Relaxed surfaces of Sc5Te4Se4 (C2/m)

Miller indices refer to the conventional cell with roughly a = 7.0 Å, b = 11.9 Å, c = 25.5 Å, beta = 92.1°. A slab's termination, or an adsorbate's site, needn't be the most stable one. Unless it was free, the lattice is the bulk crystal's, which may come from another functional.

A (001) slab with Sc6Se16Te2 beyond the crystal's formula (Sc46Se48Te34), relaxed in r2SCAN+rVV10:
128
Lattice="6.9185 0 0 -0.0867 12.0328 0 0 0 55.4547" pbc="T T F"
Te 0.886 8.466 6.759
Te 4.471 2.023 6.869
Te 2.822 10.43 6.891
Te 0.218 2.463 7.302
Te 0.307 11.55 7.277
Sc 1.488 9.444 9.402
Sc 5.127 2.953 9.485
Se 2.634 7.391 10.523
Se 6.134 5.035 10.649
Se 2.868 3.124 10.731
Se 6.193 1.145 10.848
Se 6.25 9.28 10.773
Se 2.619 11.198 10.876
Sc 3.729 5.444 11.968
Sc 0.332 7.107 12.148
Sc 0.547 3.178 12.291
Sc 3.934 9.223 12.251
Sc 3.884 1.119 12.397
Sc 0.32 11.319 12.413
Se 4.982 7.162 13.448
Se 1.608 5.266 13.454
Se 4.952 11.185 13.645
Se 1.59 1.246 13.65
Se 1.626 9.002 13.832
Se 5.194 3.027 13.932
Se 2.128 8.22 16.103
Se 5.656 2.171 16.162
Se 2.289 3.996 16.409
Se 5.726 6 16.405
Se 5.711 10.02 16.47
Se 2.224 12.014 16.472
Sc 3.345 2.027 17.742
Sc 0.016 4.105 17.718
Sc 6.763 8.015 17.725
Sc 3.427 10.115 17.748
Sc 3.524 5.829 17.771
Sc 0.02 11.858 17.828
Se 4.675 0.124 19.237
Se 1.007 2.023 19.233
Se 1.181 6.127 19.208
Se 4.419 8.006 19.211
Se 4.631 3.945 19.311
Se 1.128 9.934 19.321
Sc 5.749 2.019 20.642
Sc 2.252 8.01 20.637
Te 3.436 1.995 22.548
Te -0.011 4.016 22.548
Te 3.429 5.996 22.516
Te 6.854 8.008 22.544
Te 3.405 10.028 22.542
Te -0.075 12.017 22.514
Sc 4.637 0.001 24.26
Sc 1.126 1.986 24.262
Sc 4.583 4.014 24.261
Sc 1.135 6.02 24.263
Sc 4.543 8.003 24.259
Sc 1.081 10.032 24.255
Te 2.328 0 26.027
Te 5.741 2.022 26.038
Te 2.267 3.993 26.029
Te 5.744 6.018 26.029
Te 2.24 8.041 26.037
Te 5.685 10.009 26.026
Sc 0 0 27.727
Sc 3.416 6.016 27.727
Te 4.59 0 29.427
Te 1.147 2.023 29.429
Te 4.591 3.992 29.418
Te 1.088 6.015 29.426
Te 4.565 8.04 29.426
Te 1.091 10.01 29.416
Sc 5.751 2.001 31.199
Sc 2.289 4.03 31.195
Sc 5.697 6.013 31.192
Sc 2.249 8.019 31.194
Sc 5.706 10.047 31.193
Sc 2.195 12.032 31.195
Te 6.907 0.015 32.94
Te 3.427 2.005 32.913
Te -0.023 4.025 32.91
Te 3.403 6.037 32.939
Te 6.843 8.017 32.906
Te 3.395 10.038 32.907
Sc 4.58 4.023 34.818
Sc 1.082 10.014 34.813
Se 5.704 2.099 36.134
Se 2.201 8.088 36.143
Se 2.413 4.027 36.243
Se 5.651 5.906 36.247
Se 5.825 10.009 36.222
Se 2.156 11.909 36.218
Sc 6.812 0.175 37.627
Sc 3.404 1.918 37.707
Sc 0.069 4.017 37.73
Sc 3.308 6.204 37.684
Sc 6.816 7.927 37.736
Sc 3.487 10.006 37.713
Se 4.608 0.019 38.983
Se 1.121 2.012 38.985
Se 1.106 6.033 39.05
Se 4.543 8.037 39.046
Se 1.176 9.862 39.293
Se 4.704 3.813 39.351
Se 1.638 9.006 41.522
Se 5.206 3.031 41.622
Se 1.88 0.847 41.809
Se 5.242 10.786 41.804
Se 1.85 4.871 42.006
Se 5.224 6.767 42.001
Sc 6.512 0.714 43.042
Sc 2.947 10.914 43.058
Sc 2.898 2.81 43.204
Sc 6.285 8.855 43.164
Sc 6.5 4.926 43.307
Sc 3.103 6.589 43.486
Se 4.212 0.835 44.579
Se 0.639 10.888 44.606
Se 0.581 2.753 44.682
Se 3.964 8.909 44.724
Se 0.698 6.998 44.805
Se 4.198 4.642 44.932
Sc 1.705 9.08 45.97
Sc 5.344 2.589 46.053
Te 6.524 0.483 48.178
Te 6.613 9.57 48.153
Te 4.01 1.603 48.564
Te 2.361 10.01 48.585
Te 5.946 3.567 48.696

A (001) slab with Sc6Se16Te2 beyond the crystal's formula (Sc46Se48Te34), relaxed in r2SCAN+rVV10:
128
Lattice="6.9617 0 0 0 11.9581 0 0 0 62.4221" pbc="T T F"
Te 3.418 7.98 9.977
Te 3.496 0.133 10.158
Te 0.536 6.721 10.333
Te 4.873 5.71 10.56
Te 4.95 10.029 11.155
Sc 6.715 6.073 12.943
Sc 3.332 11.869 12.96
Se 2.036 6.01 14.123
Se 5.556 0.021 14.195
Se 2.191 1.875 14.192
Se 5.655 4.103 14.215
Se 5.626 7.929 14.27
Se 2.157 10.037 14.267
Sc 0.794 0.013 15.721
Sc 4.502 2.097 15.731
Sc 1.016 3.914 15.705
Sc 4.215 5.985 15.682
Sc 0.998 8.048 15.784
Sc 4.476 9.906 15.813
Se 6.75 2.017 17.024
Se 3.249 3.999 17.019
Se 3.25 7.96 17.057
Se 6.741 9.987 17.059
Se 6.954 5.967 17.338
Se 3.481 0.033 17.35
Se 4.416 0.01 19.616
Se 0.937 5.979 19.6
Se 1.173 1.987 19.921
Se 4.652 3.997 19.916
Se 4.657 7.971 19.928
Se 1.178 9.977 19.93
Sc 3.419 2.084 21.22
Sc 6.9 3.907 21.211
Sc 6.905 8.056 21.219
Sc 3.422 9.885 21.226
Sc 0.218 0.006 21.297
Sc 3.696 5.981 21.29
Se 5.73 1.882 22.703
Se 2.247 4.108 22.701
Se 2.251 7.856 22.704
Se 5.732 10.087 22.704
Se 2.416 0.006 22.805
Se 5.896 5.98 22.798
Sc 4.643 0.005 24.135
Sc 1.159 5.981 24.134
Te 0.023 0.002 25.999
Te 3.488 2.01 26.029
Te 0.007 3.973 26.028
Te 3.503 5.98 25.998
Te 0.007 7.989 26.028
Te 3.488 9.952 26.028
Sc 2.319 0.001 27.743
Sc 5.812 1.972 27.745
Sc 2.331 4.01 27.745
Sc 5.799 5.98 27.742
Sc 2.332 7.951 27.745
Sc 5.812 9.989 27.745
Te 4.621 0.001 29.521
Te 1.171 2.012 29.511
Te 4.651 3.969 29.51
Te 1.14 5.981 29.52
Te 4.651 7.991 29.51
Te 1.171 9.948 29.51
Sc 0 0 31.211
Sc 3.481 5.979 31.211
Te 5.791 2.01 32.912
Te 2.31 3.967 32.912
Te 5.821 5.977 32.902
Te 2.31 7.989 32.912
Te 5.791 9.946 32.911
Te 2.34 11.957 32.901
Sc 1.15 1.969 34.677
Sc 4.63 4.007 34.678
Sc 1.163 5.978 34.68
Sc 4.631 7.948 34.677
Sc 1.149 9.986 34.677
Sc 4.643 11.957 34.679
Te 3.473 2.006 36.394
Te 6.955 3.969 36.394
Te 3.459 5.978 36.424
Te 6.955 7.985 36.394
Te 3.474 9.948 36.393
Te 6.939 11.956 36.423
Sc 5.803 5.977 38.288
Sc 2.319 11.953 38.287
Se 1.066 5.978 39.624
Se 4.546 11.952 39.617
Se 1.229 1.871 39.718
Se 4.711 4.102 39.718
Se 4.714 7.85 39.721
Se 1.232 10.077 39.719
Sc 3.266 5.977 41.132
Sc 6.743 11.952 41.125
Sc 3.54 2.073 41.196
Sc 0.057 3.902 41.203
Sc 0.062 8.051 41.211
Sc 3.543 9.874 41.202
Se 5.784 1.981 42.492
Se 2.304 3.987 42.495
Se 2.31 7.961 42.506
Se 5.788 9.971 42.501
Se 6.025 5.979 42.822
Se 2.546 11.948 42.806
Se 0.008 5.991 45.084
Se 3.481 11.925 45.072
Se 0.221 1.971 45.363
Se 3.711 3.999 45.365
Se 3.712 7.959 45.403
Se 0.211 9.941 45.398
Sc 2.486 2.053 46.609
Sc 5.964 3.91 46.638
Sc 2.747 5.974 46.74
Sc 5.946 8.044 46.717
Sc 2.46 9.861 46.692
Sc 6.168 11.945 46.702
Se 4.805 1.921 48.155
Se 1.335 4.029 48.152
Se 1.307 7.855 48.207
Se 4.77 10.084 48.23
Se 1.406 11.938 48.227
Se 4.926 5.948 48.299
Sc 3.63 0.089 49.462
Sc 0.246 5.885 49.48
Te 2.012 1.929 51.267
Te 2.088 6.249 51.862
Te 6.426 5.237 52.089
Te 3.466 11.825 52.264
Te 3.543 3.979 52.445

A (001) slab with Sc6Se16 beyond the crystal's formula (Sc46Se48Te32), relaxed in r2SCAN+rVV10:
126
Lattice="6.9185 0 0 -0.0867 12.0328 0 0 0 55.4547" pbc="T T F"
Te 4.59 3.815 6.712
Te 1.816 8.735 6.672
Te 0.238 4.429 7.336
Te 6.67 7.249 7.577
Sc 5.139 3.419 9.433
Sc 1.503 8.978 9.457
Se 6.197 1.349 10.534
Se 2.604 11.044 10.638
Se 2.891 3.279 10.717
Se 2.697 7.196 10.767
Se 6.263 9.198 10.822
Se 6.13 5.201 10.934
Sc 3.86 1.108 12.125
Sc 0.251 11.46 12.053
Sc 0.576 3.218 12.262
Sc 3.929 9.224 12.276
Sc 3.815 5.347 12.371
Sc 0.378 7.167 12.415
Se 1.618 1.181 13.469
Se 4.998 11.307 13.473
Se 1.56 5.203 13.636
Se 4.986 7.291 13.643
Se 5.167 3.007 13.817
Se 1.671 9.074 13.927
Se 5.635 2.206 16.092
Se 2.149 8.205 16.153
Se 5.703 10.02 16.411
Se 2.223 12.02 16.409
Se 2.299 4.007 16.462
Se 5.726 6.002 16.464
Sc 3.352 2.005 17.719
Sc 0.014 4.098 17.737
Sc 6.758 8.047 17.737
Sc 3.432 10.128 17.722
Sc 3.528 5.837 17.83
Sc 0.021 11.852 17.773
Se 4.684 0.117 19.208
Se 1.007 1.996 19.21
Se 1.174 6.144 19.228
Se 4.421 8.041 19.229
Se 4.636 3.919 19.317
Se 1.127 9.963 19.311
Sc 5.76 1.997 20.637
Sc 2.246 8.036 20.64
Te 3.44 1.993 22.543
Te -0.009 4.013 22.542
Te 3.428 6.002 22.513
Te 6.853 8.012 22.546
Te 3.405 10.033 22.547
Te -0.073 12.013 22.515
Sc 4.638 0.004 24.262
Sc 1.129 1.987 24.258
Sc 4.585 4.016 24.254
Sc 1.135 6.019 24.259
Sc 4.542 8.003 24.261
Sc 1.081 10.031 24.26
Te 2.329 0.003 26.028
Te 5.744 2.025 26.036
Te 2.27 3.994 26.025
Te 5.744 6.017 26.026
Te 2.239 8.039 26.038
Te 5.683 10.01 26.028
Sc 0 0 27.727
Sc 3.416 6.016 27.727
Te 1.148 2.023 29.427
Te 4.593 3.993 29.417
Te 1.088 6.016 29.428
Te 4.562 8.039 29.43
Te 1.087 10.008 29.419
Te 4.503 12.03 29.427
Sc 5.751 2.002 31.194
Sc 2.29 4.03 31.194
Sc 5.697 6.014 31.195
Sc 2.247 8.017 31.2
Sc 5.703 10.046 31.196
Sc 2.193 12.028 31.193
Te 6.905 0.019 32.939
Te 3.427 2 32.907
Te -0.021 4.02 32.908
Te 3.404 6.03 32.942
Te 6.841 8.02 32.913
Te 3.392 10.04 32.912
Sc 4.586 3.997 34.815
Sc 1.072 10.036 34.818
Se 5.705 2.069 36.143
Se 2.195 8.113 36.137
Se 2.41 3.991 36.226
Se 5.658 5.889 36.227
Se 5.825 10.037 36.245
Se 2.148 11.916 36.246
Sc 3.304 6.196 37.625
Sc 6.811 0.18 37.681
Sc 3.4 1.905 37.733
Sc 0.073 3.985 37.717
Sc 6.818 7.934 37.718
Sc 3.48 10.028 37.735
Se 4.608 0.013 39.046
Se 1.129 2.013 39.044
Se 1.106 6.031 38.991
Se 4.532 8.025 38.992
Se 4.683 3.828 39.302
Se 1.196 9.827 39.363
Se 5.161 2.959 41.528
Se 1.665 9.026 41.638
Se 1.846 4.742 41.811
Se 5.272 6.83 41.818
Se 1.833 0.726 41.982
Se 5.214 10.851 41.985
Sc 6.454 4.865 43.039
Sc 3.016 6.686 43.084
Sc 2.903 2.809 43.179
Sc 6.256 8.815 43.193
Sc 2.972 10.925 43.33
Sc 6.581 0.573 43.402
Se 0.701 6.832 44.521
Se 0.569 2.835 44.632
Se 4.135 4.837 44.688
Se 3.941 8.754 44.738
Se 4.228 0.989 44.817
Se 0.634 10.684 44.921
Sc 5.329 3.054 45.998
Sc 1.693 8.614 46.022
Te 0.162 4.784 47.878
Te 6.594 7.604 48.119
Te 2.241 8.218 48.743
Te 5.016 3.298 48.783

A (001) slab with Sc5Se2Te4 beyond the crystal's formula (Sc60Se46Te48), relaxed in r2SCAN+rVV10:
154
Lattice="6.9185 0 0 -0.0867 12.0328 0 0 0 63.5687" pbc="T T F"
Se 5.783 2.016 7.555
Se 2.334 4.034 7.668
Se 5.651 6.033 7.719
Se 5.62 10.036 7.716
Se 2.269 12.027 7.666
Sc 0.024 0.085 8.924
Sc 3.516 2.017 8.918
Sc 0 3.96 8.922
Sc 3.547 5.691 9.228
Sc 6.471 8.039 9.163
Sc 3.508 10.371 9.215
Se 1.132 6.147 10.454
Se 1.109 9.922 10.466
Se 1.104 2.024 10.585
Se 4.316 8.04 10.551
Se 4.701 0.146 10.66
Se 4.686 3.885 10.662
Sc 2.114 8.032 11.913
Sc 5.884 2.017 12.004
Te 3.406 6.015 13.837
Te 3.454 2.004 13.878
Te -0.003 4.034 13.896
Te 6.828 8.019 13.883
Te 3.381 10.027 13.865
Te -0.061 12.007 13.862
Sc 4.63 0.005 15.586
Sc 1.142 1.991 15.595
Sc 4.573 4.026 15.587
Sc 1.134 6.032 15.602
Sc 4.516 8.01 15.589
Sc 1.081 10.033 15.6
Te 2.329 0.004 17.367
Te 5.745 2.027 17.363
Te 2.264 4.001 17.366
Te 5.735 6.029 17.358
Te 2.23 8.047 17.384
Te 5.675 10.013 17.358
Sc 6.912 0.004 19.056
Sc 3.415 6.018 19.065
Te 4.588 -0.001 20.762
Te 1.145 2.023 20.762
Te 4.59 3.992 20.751
Te 1.085 6.015 20.762
Te 4.562 8.041 20.764
Te 1.085 10.011 20.752
Sc 5.749 2.001 22.532
Sc 2.287 4.03 22.528
Sc 5.694 6.013 22.528
Sc 2.245 8.018 22.531
Sc 5.703 10.047 22.531
Sc 2.191 12.03 22.529
Te 3.424 2.002 24.244
Te -0.024 4.022 24.243
Te 6.841 8.018 24.244
Te 3.392 10.038 24.244
Te 6.904 0.017 24.276
Te 3.401 6.034 24.273
Sc 4.58 4.009 26.153
Sc 1.079 10.022 26.155
Se 5.702 2.081 27.469
Se 2.202 8.096 27.473
Se 2.408 4.006 27.564
Se 5.655 5.897 27.564
Se 5.824 10.021 27.566
Se 2.153 11.911 27.565
Sc 6.811 0.175 28.986
Sc 3.313 6.188 28.993
Sc 3.402 1.914 29.055
Sc 0.065 3.998 29.056
Sc 6.821 7.93 29.059
Sc 3.48 10.014 29.06
Se 4.609 0.014 30.348
Se 1.123 2.011 30.347
Se 1.106 6.027 30.349
Se 4.541 8.027 30.35
Se 4.691 3.819 30.657
Se 1.19 9.834 30.664
Se 5.183 2.986 32.905
Se 1.682 9.002 32.911
Se 1.851 0.774 33.22
Se 1.833 4.794 33.218
Se 5.267 6.794 33.22
Se 5.25 10.81 33.222
Sc 2.893 2.807 34.508
Sc 6.471 4.89 34.509
Sc 6.308 8.823 34.513
Sc 2.971 10.907 34.513
Sc 6.567 0.612 34.583
Sc 3.06 6.632 34.576
Se 4.22 0.91 36.004
Se 0.549 2.8 36.003
Se 0.718 6.924 36.004
Se 3.965 8.814 36.005
Se 4.171 4.725 36.095
Se 0.671 10.74 36.099
Sc 5.294 2.799 37.413
Sc 1.793 8.812 37.416
Te 6.474 0.771 39.293
Te 2.982 2.782 39.325
Te 6.451 4.803 39.324
Te 2.972 6.787 39.295
Te 6.397 8.798 39.326
Te 2.949 10.818 39.325
Sc 4.182 0.791 41.04
Sc 0.67 2.773 41.038
Sc 4.128 4.802 41.038
Sc 0.679 6.807 41.041
Sc 4.086 8.791 41.04
Sc 0.625 10.82 41.037
Te 1.872 0.789 42.807
Te 5.288 2.809 42.817
Te 1.811 4.779 42.805
Te 5.288 6.805 42.807
Te 1.783 8.828 42.817
Te 5.228 10.798 42.806
Sc 6.466 0.784 44.512
Sc 2.958 6.803 44.503
Te 4.131 0.784 46.201
Te 0.698 2.808 46.211
Te 4.143 4.774 46.185
Te 0.639 6.791 46.21
Te 4.11 8.819 46.203
Te 0.628 10.793 46.205
Sc 1.83 0.782 47.983
Sc 5.293 2.788 47.968
Sc 1.857 4.811 47.979
Sc 5.239 6.789 47.967
Sc 1.8 8.795 47.981
Sc 5.231 10.83 47.973
Te 6.434 0.814 49.707
Te 2.993 2.793 49.703
Te 6.464 4.801 49.686
Te 2.967 6.806 49.732
Te 6.376 8.787 49.673
Te 2.919 10.817 49.69
Sc 0.489 10.803 51.565
Sc 4.259 4.788 51.656
Se 1.759 0.641 52.909
Se 1.687 8.935 52.907
Se 2.057 4.781 53.018
Se 5.269 10.796 52.984
Se 5.264 2.899 53.102
Se 5.242 6.673 53.115
Sc 2.826 7.129 54.34
Sc 2.865 2.45 54.354
Sc 6.82 4.782 54.406
Sc 6.436 0.703 54.645
Sc 6.373 8.86 54.647
Sc 2.858 10.804 54.651
Se 0.722 6.787 55.85
Se 4.104 0.794 55.903
Se 0.753 2.785 55.852
Se 4.039 8.786 55.901
Se 0.59 10.804 56.014

A (001) slab with Sc7Te12 beyond the crystal's formula (Sc22Se12Te24), relaxed in r2SCAN+rVV10:
58
Lattice="6.9185 0 0 -3.4159 6.0164 0 0 0 50.7903" pbc="T T F"
Te 0.012 0.021 7.434
Te 3.483 2.023 7.467
Te 0.039 4.027 7.467
Sc 4.638 0.012 9.172
Sc 1.166 2.003 9.178
Sc -2.279 4.039 9.172
Te 2.335 0.006 10.977
Te -1.147 2.033 10.977
Te 2.331 4.005 10.979
Sc 0.005 0.009 12.64
Te 4.598 0.01 14.377
Te 1.183 2.032 14.366
Te -2.261 4.003 14.377
Sc 2.29 0.012 16.136
Sc -1.12 1.998 16.136
Sc 2.342 4.022 16.139
Te 3.489 2.003 17.859
Te 0.019 4.023 17.859
Te 3.498 6.008 17.884
Sc 1.174 2.016 19.764
Se 2.296 3.943 21.083
Se 2.247 0.127 21.176
Se -1 2.017 21.176
Sc 3.404 5.848 22.601
Sc 3.576 2.024 22.668
Sc -0.005 4.109 22.668
Se 4.634 4.01 23.96
Se 1.2 6.009 23.96
Se 1.282 2.202 24.269
Se 1.762 3.027 26.522
Se 5.329 1.218 26.83
Se -1.572 5.236 26.83
Sc 3.049 1.12 28.123
Sc -0.532 3.205 28.123
Sc 3.142 5.397 28.19
Se 4.044 3.212 29.614
Se 0.797 5.102 29.614
Se 0.748 1.286 29.707
Sc 1.87 3.213 31.026
Te 3.025 1.206 32.932
Te -0.445 3.226 32.932
Te 3.049 5.237 32.906
Sc 0.702 1.207 34.652
Sc 4.164 3.231 34.654
Sc 0.754 5.217 34.654
Te 5.305 1.225 36.414
Te 1.861 3.197 36.425
Te -1.554 5.219 36.414
Sc 3.039 5.22 38.15
Te 0.713 1.224 39.811
Te 4.191 3.196 39.813
Te 0.709 5.223 39.813
Sc 5.323 1.19 41.618
Sc 1.878 3.226 41.613
Sc -1.594 5.216 41.618
Te 3.005 1.201 43.324
Te -0.439 3.206 43.324
Te 3.032 5.208 43.356
